Relaxed structures from a DFT study of C2H4 adsorbed on Mo(110)

They can include metastable forms and reference structures, such as a clean host or a free molecule. Learned potentials proposed many of the starting structures, and made any amorphous part.

A slab (C2H4Mo64), relaxed in rev-vdW-DF2 with the first 32 atoms held:
70
Lattice="10.9074 0 0 -3.6358 10.2836 0 0 0 22.5" pbc="T T F"
Mo 0 0 6
Mo 2.727 0 6
Mo 5.454 0 6
Mo 8.181 0 6
Mo -0.909 2.571 6
Mo 1.818 2.571 6
Mo 4.545 2.571 6
Mo 7.272 2.571 6
Mo -1.818 5.142 6
Mo 0.909 5.142 6
Mo 3.636 5.142 6
Mo 6.363 5.142 6
Mo -2.727 7.713 6
Mo 0 7.713 6
Mo 2.727 7.713 6
Mo 5.454 7.713 6
Mo 0.909 1.285 8.226
Mo 3.636 1.285 8.226
Mo 6.363 1.285 8.226
Mo 9.089 1.285 8.226
Mo 0 3.856 8.226
Mo 2.727 3.856 8.226
Mo 5.454 3.856 8.226
Mo 8.181 3.856 8.226
Mo -0.909 6.427 8.226
Mo 1.818 6.427 8.226
Mo 4.545 6.427 8.226
Mo 7.272 6.427 8.226
Mo -1.818 8.998 8.226
Mo 0.909 8.998 8.226
Mo 3.636 8.998 8.226
Mo 6.363 8.998 8.226
Mo 1.807 2.546 10.44
Mo 5.463 7.736 10.441
Mo 0 -0.001 10.466
Mo 5.455 0.003 10.46
Mo 8.176 0 10.461
Mo 4.542 2.568 10.474
Mo 7.262 2.576 10.466
Mo 9.995 2.571 10.461
Mo -1.812 5.143 10.451
Mo 0.918 5.141 10.463
Mo 3.644 5.142 10.463
Mo 6.356 5.148 10.477
Mo -2.723 7.712 10.469
Mo 0.007 7.711 10.464
Mo 2.729 7.712 10.469
Mo -0.907 10.281 10.464
Mo 0.915 1.27 12.594
Mo 3.648 1.288 12.607
Mo 6.359 1.299 12.611
Mo 9.095 1.277 12.593
Mo 2.704 3.838 12.587
Mo -0.028 3.868 12.592
Mo 8.193 3.865 12.611
Mo -0.866 6.413 12.605
Mo 1.825 6.441 12.644
Mo 7.304 6.434 12.578
Mo -1.822 9.006 12.598
Mo 0.918 8.998 12.604
Mo 3.632 8.993 12.597
Mo 6.343 8.989 12.6
Mo 5.534 3.849 12.68
Mo 4.522 6.379 12.658
C 3.178 5.331 14.379
C 4.675 5.247 14.522
H 2.722 4.292 14.576
H 5.02 4.194 14.758
H 2.65 5.983 15.098
H 5.158 5.903 15.259

A slab (C2H4Mo64), relaxed in rev-vdW-DF2 with the first 32 atoms held:
70
Lattice="10.9074 0 0 -3.6358 10.2836 0 0 0 22.5" pbc="T T F"
Mo 0 0 6
Mo 2.727 0 6
Mo 5.454 0 6
Mo 8.181 0 6
Mo -0.909 2.571 6
Mo 1.818 2.571 6
Mo 4.545 2.571 6
Mo 7.272 2.571 6
Mo -1.818 5.142 6
Mo 0.909 5.142 6
Mo 3.636 5.142 6
Mo 6.363 5.142 6
Mo -2.727 7.713 6
Mo 0 7.713 6
Mo 2.727 7.713 6
Mo 5.454 7.713 6
Mo 0.909 1.285 8.226
Mo 3.636 1.285 8.226
Mo 6.363 1.285 8.226
Mo 9.089 1.285 8.226
Mo 0 3.856 8.226
Mo 2.727 3.856 8.226
Mo 5.454 3.856 8.226
Mo 8.181 3.856 8.226
Mo -0.909 6.427 8.226
Mo 1.818 6.427 8.226
Mo 4.545 6.427 8.226
Mo 7.272 6.427 8.226
Mo -1.818 8.998 8.226
Mo 0.909 8.998 8.226
Mo 3.636 8.998 8.226
Mo 6.363 8.998 8.226
Mo 5.461 0.009 10.462
Mo -0.907 2.57 10.461
Mo 1.822 2.572 10.456
Mo 4.544 2.584 10.457
Mo 7.275 2.569 10.474
Mo -1.814 5.139 10.474
Mo 0.914 5.137 10.45
Mo 3.635 5.146 10.459
Mo 6.363 5.142 10.466
Mo -0.006 7.704 10.462
Mo 2.713 7.722 10.479
Mo 5.45 7.713 10.459
Mo 8.168 7.71 10.458
Mo -3.635 10.279 10.456
Mo -0.893 10.272 10.475
Mo 4.551 10.281 10.45
Mo 0.896 1.295 12.592
Mo 3.606 1.29 12.622
Mo 6.413 1.274 12.573
Mo 9.103 1.282 12.607
Mo 0.008 3.845 12.607
Mo 2.721 3.861 12.605
Mo 5.447 3.864 12.599
Mo 8.173 3.862 12.607
Mo -0.881 6.384 12.573
Mo 1.83 6.41 12.597
Mo 4.557 6.419 12.608
Mo 7.262 6.432 12.599
Mo -1.831 9.026 12.623
Mo 3.656 8.992 12.597
Mo 6.357 9.002 12.605
Mo 0.895 9.008 12.728
C -0.411 9.035 14.579
C 0.439 10.234 14.577
H 3.496 0.917 14.706
H -1.514 9.264 14.708
H -0.144 8.201 15.237
H 1.317 10.257 15.232

A slab (C2H4Mo64), relaxed in rev-vdW-DF2 with the first 32 atoms held:
70
Lattice="10.9074 0 0 -3.6358 10.2836 0 0 0 22.5" pbc="T T F"
Mo 0 0 6
Mo 2.727 0 6
Mo 5.454 0 6
Mo 8.181 0 6
Mo -0.909 2.571 6
Mo 1.818 2.571 6
Mo 4.545 2.571 6
Mo 7.272 2.571 6
Mo -1.818 5.142 6
Mo 0.909 5.142 6
Mo 3.636 5.142 6
Mo 6.363 5.142 6
Mo -2.727 7.713 6
Mo 0 7.713 6
Mo 2.727 7.713 6
Mo 5.454 7.713 6
Mo 0.909 1.285 8.226
Mo 3.636 1.285 8.226
Mo 6.363 1.285 8.226
Mo 9.089 1.285 8.226
Mo 0 3.856 8.226
Mo 2.727 3.856 8.226
Mo 5.454 3.856 8.226
Mo 8.181 3.856 8.226
Mo -0.909 6.427 8.226
Mo 1.818 6.427 8.226
Mo 4.545 6.427 8.226
Mo 7.272 6.427 8.226
Mo -1.818 8.998 8.226
Mo 0.909 8.998 8.226
Mo 3.636 8.998 8.226
Mo 6.363 8.998 8.226
Mo 0 0 10.469
Mo 8.18 0.001 10.468
Mo 1.821 2.558 10.455
Mo 4.537 2.57 10.465
Mo 7.27 2.572 10.462
Mo 9.997 2.571 10.468
Mo -1.818 5.147 10.463
Mo 0.911 5.126 10.451
Mo 3.63 5.146 10.466
Mo 6.362 5.149 10.464
Mo -2.725 7.711 10.461
Mo 0.003 7.711 10.463
Mo 2.743 7.716 10.45
Mo 5.467 7.714 10.455
Mo -0.907 10.282 10.46
Mo 1.813 10.282 10.463
Mo 0.92 1.291 12.602
Mo 3.64 1.301 12.609
Mo 6.367 1.291 12.61
Mo 9.094 1.283 12.604
Mo 5.505 3.82 12.592
Mo -0.016 3.85 12.576
Mo 2.754 3.872 12.64
Mo 8.177 3.85 12.609
Mo -0.934 6.432 12.608
Mo 4.54 6.396 12.639
Mo 7.258 6.419 12.609
Mo 1.784 6.451 12.641
Mo -1.821 9.001 12.594
Mo 0.896 9.02 12.608
Mo 3.636 9.016 12.575
Mo 6.361 8.986 12.602
C 2.935 5.642 14.391
H 2.892 4.558 14.714
H 3.944 6.041 14.712
C 1.794 6.452 14.868
H 0.981 5.911 15.36
H 2.038 7.401 15.354

A slab (C2H4Mo64), relaxed in rev-vdW-DF2 with the first 32 atoms held:
70
Lattice="10.9074 0 0 -3.6358 10.2836 0 0 0 22.5" pbc="T T F"
Mo 0 0 6
Mo 2.727 0 6
Mo 5.454 0 6
Mo 8.181 0 6
Mo -0.909 2.571 6
Mo 1.818 2.571 6
Mo 4.545 2.571 6
Mo 7.272 2.571 6
Mo -1.818 5.142 6
Mo 0.909 5.142 6
Mo 3.636 5.142 6
Mo 6.363 5.142 6
Mo -2.727 7.713 6
Mo 0 7.713 6
Mo 2.727 7.713 6
Mo 5.454 7.713 6
Mo 0.909 1.285 8.226
Mo 3.636 1.285 8.226
Mo 6.363 1.285 8.226
Mo 9.089 1.285 8.226
Mo 0 3.856 8.226
Mo 2.727 3.856 8.226
Mo 5.454 3.856 8.226
Mo 8.181 3.856 8.226
Mo -0.909 6.427 8.226
Mo 1.818 6.427 8.226
Mo 4.545 6.427 8.226
Mo 7.272 6.427 8.226
Mo -1.818 8.998 8.226
Mo 0.909 8.998 8.226
Mo 3.636 8.998 8.226
Mo 6.363 8.998 8.226
Mo -2.712 7.734 10.431
Mo 2.729 0.003 10.463
Mo 8.18 0.002 10.453
Mo 10.9 0.003 10.468
Mo 1.812 2.57 10.464
Mo 4.54 2.564 10.466
Mo 7.279 2.562 10.458
Mo 9.985 2.577 10.471
Mo 0.911 5.142 10.453
Mo 3.625 5.146 10.458
Mo 6.367 5.148 10.464
Mo 9.081 5.145 10.472
Mo 0.005 7.706 10.468
Mo 2.737 7.702 10.471
Mo 5.46 7.706 10.472
Mo 1.819 10.278 10.464
Mo 5.404 3.784 12.523
Mo 0.922 1.274 12.601
Mo 3.624 1.268 12.604
Mo 6.386 1.252 12.607
Mo 9.067 1.313 12.61
Mo -0.003 3.861 12.598
Mo 2.688 3.867 12.606
Mo -0.884 6.431 12.581
Mo 1.852 6.416 12.61
Mo -1.824 8.99 12.591
Mo 0.894 9.007 12.601
Mo 3.642 8.996 12.598
Mo 6.358 9.023 12.581
Mo 8.178 3.863 12.68
Mo 4.553 6.428 12.679
Mo 7.241 6.385 12.652
C 7.357 5.24 14.579
C 6.124 6.096 14.581
H 7.17 4.152 14.768
H 5.17 5.539 14.765
H 8.155 5.588 15.245
H 6.17 6.963 15.25
